Relaxed structures from a DFT study of cyclo[CH2CH2CH2CHCH] adsorbed on Si/Ti-terminated Ti5Si3(0001)

They can include metastable forms and reference structures, such as a clean host or a free molecule. Learned potentials proposed many of the starting structures, and made any amorphous part.

A slab (C5H8Si36Ti54, net moment 3.1 μB), relaxed in rev-vdW-DF2 with the first 48 atoms held:
103
Lattice="12.894 0 0 -6.447 11.1665 0 0 0 25" pbc="T T F"
Si 6.447 0.807 6
Si 2.525 1.458 6
Si 10.369 1.458 6
Ti 0 1.858 6
Ti 4.838 2.793 6
Ti 8.056 2.793 6
Si 0 4.529 6
Si 3.922 5.18 6
Si 8.972 5.18 6
Ti 6.447 5.58 6
Ti -1.609 6.515 6
Ti 1.609 6.515 6
Si 6.447 8.251 6
Si -2.525 8.902 6
Si 2.525 8.902 6
Ti 0 9.303 6
Ti -4.838 10.237 6
Ti 4.838 10.237 6
Ti 4.298 0 7.276
Ti 8.596 0 7.276
Ti -2.149 3.722 7.276
Ti 2.149 3.722 7.276
Ti -4.298 7.444 7.276
Ti 4.298 7.444 7.276
Ti 1.609 0.929 8.552
Ti 11.285 0.929 8.552
Ti 6.447 1.864 8.552
Si 3.922 2.264 8.552
Si 8.972 2.264 8.552
Si 0 2.915 8.552
Ti 4.838 4.651 8.552
Ti 8.056 4.651 8.552
Ti 0 5.586 8.552
Si -2.525 5.987 8.552
Si 2.525 5.987 8.552
Si 6.447 6.637 8.552
Ti -1.609 8.373 8.552
Ti 1.609 8.373 8.552
Ti 6.447 9.308 8.552
Si -3.922 9.709 8.552
Si 3.922 9.709 8.552
Si 0 10.36 8.552
Ti 4.298 0 9.829
Ti 8.596 0 9.829
Ti -2.149 3.722 9.829
Ti 2.149 3.722 9.829
Ti -4.298 7.444 9.829
Ti 4.298 7.444 9.829
Ti -0.002 1.811 11.039
Ti -4.872 10.254 11.027
Ti 4.865 10.254 11.03
Si 6.45 0.782 11.079
Si 2.563 1.476 11.148
Si 10.339 1.473 11.115
Ti 4.875 2.812 11.084
Ti 8.03 2.809 11.085
Si -0.001 4.471 11.129
Si 3.903 5.192 11.077
Si 8.994 5.192 11.078
Ti 6.449 5.548 11.08
Ti -1.582 6.528 11.086
Ti 1.583 6.526 11.086
Si 6.445 8.221 11.136
Si -2.569 8.928 11.123
Si 2.565 8.926 11.119
Ti -0.001 9.276 11.083
Ti 4.345 0.031 12.534
Ti 8.566 0.035 12.538
Ti 2.208 3.746 12.534
Ti 10.689 3.732 12.535
Ti 4.303 7.397 12.532
Ti 8.59 7.394 12.532
Ti 11.395 0.854 13.488
Ti 6.458 1.839 13.476
Si -0.005 2.961 13.493
Ti 4.824 4.665 13.474
Ti 8.065 4.654 13.469
Ti 0.002 5.594 13.487
Ti -1.591 8.362 13.472
Ti 1.588 8.358 13.469
Ti 6.442 9.447 13.533
Si -3.884 9.687 13.514
Si 3.884 9.685 13.534
Ti 1.553 0.87 13.665
Si 3.963 2.283 13.687
Si 8.96 2.27 13.705
Si -2.49 6.003 13.709
Si 2.49 6.009 13.716
Si 6.448 6.615 13.678
Si 0.005 10.317 13.708
C 12.877 0.001 15.194
H 11.918 0.58 15.427
H 6.148 8.861 15.436
C 1.188 0.717 15.737
H 1.043 1.792 15.932
C 6.387 9.826 15.986
H -4.482 9.05 16.144
C -5.169 9.673 16.734
H 5.528 9.874 16.675
C -4.626 11.102 16.876
H -3.525 11.13 16.863
H 7.586 9.175 17.705
H 1.501 0.368 17.842

A slab (C5H8Si36Ti54, net moment 3.2 μB), relaxed in rev-vdW-DF2 with the first 48 atoms held:
103
Lattice="12.894 0 0 -6.447 11.1665 0 0 0 25" pbc="T T F"
Si 6.447 0.807 6
Si 2.525 1.458 6
Si 10.369 1.458 6
Ti 0 1.858 6
Ti 4.838 2.793 6
Ti 8.056 2.793 6
Si 0 4.529 6
Si 3.922 5.18 6
Si 8.972 5.18 6
Ti 6.447 5.58 6
Ti -1.609 6.515 6
Ti 1.609 6.515 6
Si 6.447 8.251 6
Si -2.525 8.902 6
Si 2.525 8.902 6
Ti 0 9.303 6
Ti -4.838 10.237 6
Ti 4.838 10.237 6
Ti 4.298 0 7.276
Ti 8.596 0 7.276
Ti -2.149 3.722 7.276
Ti 2.149 3.722 7.276
Ti -4.298 7.444 7.276
Ti 4.298 7.444 7.276
Ti 1.609 0.929 8.552
Ti 11.285 0.929 8.552
Ti 6.447 1.864 8.552
Si 3.922 2.264 8.552
Si 8.972 2.264 8.552
Si 0 2.915 8.552
Ti 4.838 4.651 8.552
Ti 8.056 4.651 8.552
Ti 0 5.586 8.552
Si -2.525 5.987 8.552
Si 2.525 5.987 8.552
Si 6.447 6.637 8.552
Ti -1.609 8.373 8.552
Ti 1.609 8.373 8.552
Ti 6.447 9.308 8.552
Si -3.922 9.709 8.552
Si 3.922 9.709 8.552
Si 0 10.36 8.552
Ti 4.298 0 9.829
Ti 8.596 0 9.829
Ti -2.149 3.722 9.829
Ti 2.149 3.722 9.829
Ti -4.298 7.444 9.829
Ti 4.298 7.444 9.829
Ti -0.001 1.824 11.033
Ti -4.87 10.26 11.03
Ti 4.874 10.263 11.033
Si 6.449 0.781 11.076
Si 2.551 1.474 11.137
Si 10.34 1.476 11.113
Ti 4.867 2.807 11.081
Ti 8.029 2.808 11.085
Si 0 4.481 11.12
Si 3.901 5.191 11.08
Si 8.994 5.19 11.08
Ti 6.449 5.54 11.086
Ti -1.585 6.529 11.083
Ti 1.586 6.531 11.085
Si 6.447 8.211 11.143
Si -2.569 8.928 11.124
Si 2.573 8.931 11.128
Ti 0.003 9.273 11.085
Ti 4.343 0.033 12.53
Ti 8.562 0.041 12.536
Ti 2.193 3.736 12.534
Ti 10.702 3.729 12.538
Ti 4.311 7.388 12.533
Ti 8.591 7.387 12.534
Ti 1.505 0.853 13.546
Ti 11.394 0.873 13.485
Ti 6.451 1.856 13.467
Si 0.004 2.955 13.531
Ti 4.819 4.658 13.476
Ti 8.082 4.658 13.479
Ti 0.004 5.608 13.472
Ti -1.59 8.364 13.473
Ti 1.602 8.366 13.482
Si -3.879 9.691 13.513
Si 3.883 9.69 13.51
Si 3.944 2.275 13.682
Si 8.959 2.273 13.704
Si -2.484 6.003 13.707
Si 2.492 6.004 13.709
Si 6.451 6.596 13.694
Ti 6.457 9.397 13.656
Si 0.005 10.32 13.708
C 12.875 0.025 15.195
H 11.908 0.576 15.438
H 2.107 0.886 15.449
C 6.376 9.775 15.73
C 1.115 0.736 15.99
H 5.394 9.482 16.126
H -4.481 9.096 16.208
H 0.815 1.744 16.303
C -5.353 9.56 16.698
C -5.005 10.978 17.18
H 7.258 8.897 17.529
H -3.965 11.086 17.525
H 0.78 0.093 18.015

A slab (C5H8Si36Ti54, net moment 2.8 μB), relaxed in rev-vdW-DF2 with the first 48 atoms held:
103
Lattice="12.894 0 0 -6.447 11.1665 0 0 0 25" pbc="T T F"
Si 6.447 0.807 6
Si 2.525 1.458 6
Si 10.369 1.458 6
Ti 0 1.858 6
Ti 4.838 2.793 6
Ti 8.056 2.793 6
Si 0 4.529 6
Si 3.922 5.18 6
Si 8.972 5.18 6
Ti 6.447 5.58 6
Ti -1.609 6.515 6
Ti 1.609 6.515 6
Si 6.447 8.251 6
Si -2.525 8.902 6
Si 2.525 8.902 6
Ti 0 9.303 6
Ti -4.838 10.237 6
Ti 4.838 10.237 6
Ti 4.298 0 7.276
Ti 8.596 0 7.276
Ti -2.149 3.722 7.276
Ti 2.149 3.722 7.276
Ti -4.298 7.444 7.276
Ti 4.298 7.444 7.276
Ti 1.609 0.929 8.552
Ti 11.285 0.929 8.552
Ti 6.447 1.864 8.552
Si 3.922 2.264 8.552
Si 8.972 2.264 8.552
Si 0 2.915 8.552
Ti 4.838 4.651 8.552
Ti 8.056 4.651 8.552
Ti 0 5.586 8.552
Si -2.525 5.987 8.552
Si 2.525 5.987 8.552
Si 6.447 6.637 8.552
Ti -1.609 8.373 8.552
Ti 1.609 8.373 8.552
Ti 6.447 9.308 8.552
Si -3.922 9.709 8.552
Si 3.922 9.709 8.552
Si 0 10.36 8.552
Ti 4.298 0 9.829
Ti 8.596 0 9.829
Ti -2.149 3.722 9.829
Ti 2.149 3.722 9.829
Ti -4.298 7.444 9.829
Ti 4.298 7.444 9.829
Ti -0.01 1.831 11.018
Ti -4.866 10.243 11.017
Si 6.449 0.779 11.073
Si 2.548 1.471 11.126
Si 10.334 1.478 11.127
Ti 4.867 2.81 11.085
Ti 8.02 2.806 11.076
Si 3.899 5.195 11.074
Si 8.983 5.187 11.062
Ti 6.44 5.544 11.078
Ti -1.59 6.527 11.075
Ti 1.582 6.535 11.093
Si 6.447 8.213 11.126
Si 2.579 8.933 11.113
Ti 0.004 9.268 11.095
Ti 4.903 10.276 11.057
Si -0.005 4.476 11.151
Si -2.573 8.925 11.15
Ti 4.358 0.041 12.537
Ti 8.566 0.017 12.535
Ti 10.663 3.747 12.534
Ti 2.214 3.753 12.537
Ti 4.301 7.41 12.535
Ti 8.575 7.362 12.534
Si -0.004 3.044 13.42
Si -3.812 9.641 13.421
Ti 1.343 0.775 13.462
Ti 6.422 1.846 13.464
Ti 4.81 4.639 13.465
Ti 8.055 4.65 13.458
Ti -0.004 5.654 13.473
Ti -1.554 8.337 13.474
Ti 1.638 8.39 13.486
Si 3.968 9.735 13.536
Ti 11.32 0.98 13.567
Ti 6.509 9.314 13.568
Si 3.918 2.262 13.701
Si 8.92 2.276 13.69
Si -2.495 6.004 13.724
Si 2.49 6.02 13.722
Si 6.432 6.586 13.694
Si 0.011 10.312 13.725
C 0.002 0.869 15.337
C -5.695 10.741 15.336
H 10.61 0.607 15.383
H 5.84 8.885 15.387
H 0.544 1.727 15.766
H -4.68 10.786 15.761
C 11.553 0.653 16.032
C 6.346 9.684 16.033
H 11.325 1.485 16.713
H 6.956 9.075 16.716
H 4.272 9.908 16.78
C 5.224 10.46 16.756
H 5.534 10.641 17.797

A slab (C5H8Si36Ti54, net moment 2.6 μB), relaxed in rev-vdW-DF2 with the first 48 atoms held:
103
Lattice="12.894 0 0 -6.447 11.1665 0 0 0 25" pbc="T T F"
Si 6.447 0.807 6
Si 2.525 1.458 6
Si 10.369 1.458 6
Ti 0 1.858 6
Ti 4.838 2.793 6
Ti 8.056 2.793 6
Si 0 4.529 6
Si 3.922 5.18 6
Si 8.972 5.18 6
Ti 6.447 5.58 6
Ti -1.609 6.515 6
Ti 1.609 6.515 6
Si 6.447 8.251 6
Si -2.525 8.902 6
Si 2.525 8.902 6
Ti 0 9.303 6
Ti -4.838 10.237 6
Ti 4.838 10.237 6
Ti 4.298 0 7.276
Ti 8.596 0 7.276
Ti -2.149 3.722 7.276
Ti 2.149 3.722 7.276
Ti -4.298 7.444 7.276
Ti 4.298 7.444 7.276
Ti 1.609 0.929 8.552
Ti 11.285 0.929 8.552
Ti 6.447 1.864 8.552
Si 3.922 2.264 8.552
Si 8.972 2.264 8.552
Si 0 2.915 8.552
Ti 4.838 4.651 8.552
Ti 8.056 4.651 8.552
Ti 0 5.586 8.552
Si -2.525 5.987 8.552
Si 2.525 5.987 8.552
Si 6.447 6.637 8.552
Ti -1.609 8.373 8.552
Ti 1.609 8.373 8.552
Ti 6.447 9.308 8.552
Si -3.922 9.709 8.552
Si 3.922 9.709 8.552
Si 0 10.36 8.552
Ti 4.298 0 9.829
Ti 8.596 0 9.829
Ti -2.149 3.722 9.829
Ti 2.149 3.722 9.829
Ti -4.298 7.444 9.829
Ti 4.298 7.444 9.829
Ti 1.572 6.537 11.029
Ti -0.006 9.278 11.023
Si 6.447 0.762 11.125
Si 2.544 1.456 11.064
Si 10.349 1.462 11.077
Ti 0.003 1.811 11.073
Ti 4.857 2.805 11.09
Ti 8.036 2.808 11.092
Si 3.875 5.206 11.126
Si 9.027 5.21 11.134
Ti 6.449 5.542 11.078
Ti -1.562 6.543 11.07
Si 6.453 8.211 11.091
Si -2.557 8.921 11.077
Si 2.543 8.916 11.131
Ti -4.869 10.245 11.086
Ti 4.866 10.24 11.088
Si 0.001 4.485 11.169
Ti 4.249 0.007 12.538
Ti 8.647 0.007 12.537
Ti 2.172 3.628 12.522
Ti 10.749 3.657 12.533
Ti 4.322 7.476 12.534
Ti -4.289 7.472 12.551
Ti -1.527 8.368 13.409
Ti 1.631 0.921 13.462
Ti 11.266 0.913 13.468
Ti 6.454 1.887 13.477
Ti 4.872 4.635 13.466
Ti 8.051 4.641 13.476
Si 2.563 5.943 13.482
Ti 1.455 8.255 13.513
Ti 6.445 9.288 13.473
Si 0.01 10.406 13.52
Si -2.548 5.929 13.559
Si 3.976 2.274 13.737
Si 8.94 2.275 13.718
Si 0.007 2.847 13.653
Ti 0.003 5.6 13.703
Si 6.456 6.604 13.678
Si -3.942 9.718 13.713
Si 3.935 9.706 13.701
C -0.161 7.556 15.137
H -0.961 8.333 15.343
H 1.1 4.935 15.356
H 2.004 8.276 15.479
C -0.682 6.22 15.6
C 1.074 7.889 16.006
C 0.506 5.485 16.164
H -1.61 6.208 16.175
H 2.497 6.324 16.652
H 0.845 8.714 16.699
C 1.431 6.578 16.752
H 0.232 4.684 16.863
H 1.213 6.696 17.824

A slab (C5H8Si36Ti54, net moment 3.1 μB), relaxed in rev-vdW-DF2 with the first 48 atoms held:
103
Lattice="12.894 0 0 -6.447 11.1665 0 0 0 25" pbc="T T F"
Si 6.447 0.807 6
Si 2.525 1.458 6
Si 10.369 1.458 6
Ti 0 1.858 6
Ti 4.838 2.793 6
Ti 8.056 2.793 6
Si 0 4.529 6
Si 3.922 5.18 6
Si 8.972 5.18 6
Ti 6.447 5.58 6
Ti -1.609 6.515 6
Ti 1.609 6.515 6
Si 6.447 8.251 6
Si -2.525 8.902 6
Si 2.525 8.902 6
Ti 0 9.303 6
Ti -4.838 10.237 6
Ti 4.838 10.237 6
Ti 4.298 0 7.276
Ti 8.596 0 7.276
Ti -2.149 3.722 7.276
Ti 2.149 3.722 7.276
Ti -4.298 7.444 7.276
Ti 4.298 7.444 7.276
Ti 1.609 0.929 8.552
Ti 11.285 0.929 8.552
Ti 6.447 1.864 8.552
Si 3.922 2.264 8.552
Si 8.972 2.264 8.552
Si 0 2.915 8.552
Ti 4.838 4.651 8.552
Ti 8.056 4.651 8.552
Ti 0 5.586 8.552
Si -2.525 5.987 8.552
Si 2.525 5.987 8.552
Si 6.447 6.637 8.552
Ti -1.609 8.373 8.552
Ti 1.609 8.373 8.552
Ti 6.447 9.308 8.552
Si -3.922 9.709 8.552
Si 3.922 9.709 8.552
Si 0 10.36 8.552
Ti 4.298 0 9.829
Ti 8.596 0 9.829
Ti -2.149 3.722 9.829
Ti 2.149 3.722 9.829
Ti -4.298 7.444 9.829
Ti 4.298 7.444 9.829
Ti -0.003 1.818 11.022
Ti -4.86 10.25 11.037
Si 6.452 0.761 11.105
Si 2.548 1.471 11.129
Si 10.336 1.479 11.115
Ti 4.867 2.798 11.088
Ti 8.02 2.806 11.078
Si 0 4.475 11.13
Si 3.901 5.188 11.073
Si 8.986 5.192 11.067
Ti 6.444 5.537 11.062
Ti -1.586 6.525 11.089
Ti 1.581 6.521 11.085
Si 6.452 8.204 11.103
Si -2.564 8.919 11.107
Si 2.549 8.92 11.097
Ti -0.01 9.263 11.083
Ti 4.874 10.251 11.143
Ti 4.301 0.012 12.543
Ti 2.207 3.739 12.534
Ti 10.682 3.764 12.521
Ti 4.274 7.419 12.513
Ti 8.601 7.396 12.53
Ti 2.175 11.154 12.567
Ti 8.036 4.65 13.45
Ti 1.41 0.84 13.484
Ti 11.33 0.994 13.506
Ti 6.429 1.835 13.479
Si 0.004 2.996 13.487
Ti 4.829 4.638 13.457
Ti -0.006 5.631 13.47
Ti -1.61 8.372 13.474
Ti 1.601 8.364 13.456
Ti 6.437 9.343 13.464
Si 6.433 6.605 13.631
Si -3.929 9.686 13.587
Si 3.922 2.259 13.694
Si 8.922 2.286 13.66
Si -2.496 6.014 13.728
Si 2.487 6.005 13.71
Si 3.944 9.655 13.704
Si 0.001 10.324 13.678
C 12.588 0.048 15.13
H 11.107 1.822 15.307
C 5.435 9.865 15.319
H 6.127 8.968 15.399
H 0.71 0.085 15.592
C 11.652 1.027 15.916
H 9.615 0.319 16.234
H -0.611 1.663 16.553
C 4.633 9.924 16.615
C 10.604 0.211 16.705
H 3.814 9.188 16.65
H 5.318 9.694 17.452
H 10.518 0.555 17.745
